Relaxed crystal structures

Na2NiO3 (Fddd), relaxed in r2SCAN+U:
{"group": "Fddd", "origin": 2, "cell": {"a": 6.254, "b": 8.577, "c": 17.616}, "sites": [["Ni", "16g", 0.125, 0.125, 0.7087], ["Na", "16g", 0.125, 0.125, 0.0473], ["Na", "16g", 0.125, 0.125, 0.8812], ["O", "16e", 0.8191, 0.125, 0.125], ["O", "32h", 0.6504, 0.3497, 0.0319]]}

Li2NiO3 (C2/c), relaxed in r2SCAN+U:
{"group": "C2/c", "cell": {"a": 4.833, "b": 8.377, "c": 9.476, "beta": 99.91}, "sites": [["Li", "8f", 0.2443, 0.0818, 0.0002], ["Li", "4d", 0.25, 0.25, 0.5], ["Li", "4e", 0, 0.0841, 0.25], ["Ni", "4e", 0, 0.4173, 0.25], ["Ni", "4e", 0, 0.7504, 0.25], ["O", "8f", 0.1414, 0.2626, 0.1389], ["O", "8f", 0.1054, 0.584, 0.1391], ["O", "8f", 0.141, 0.9055, 0.1377]]}

Li2NiO3 (C2/c), relaxed in r2SCAN+U:
{"group": "C2/c", "cell": {"a": 5.021, "b": 8.331, "c": 4.823, "beta": 111.68}, "sites": [["Ni", "4e", 0, 0.0839, 0.25], ["Li", "4e", 0, 0.4104, 0.25], ["Li", "4e", 0, 0.7487, 0.25], ["O", "4d", 0.25, 0.25, 0.5], ["O", "8f", 0.2848, 0.5718, 0.4907]]}
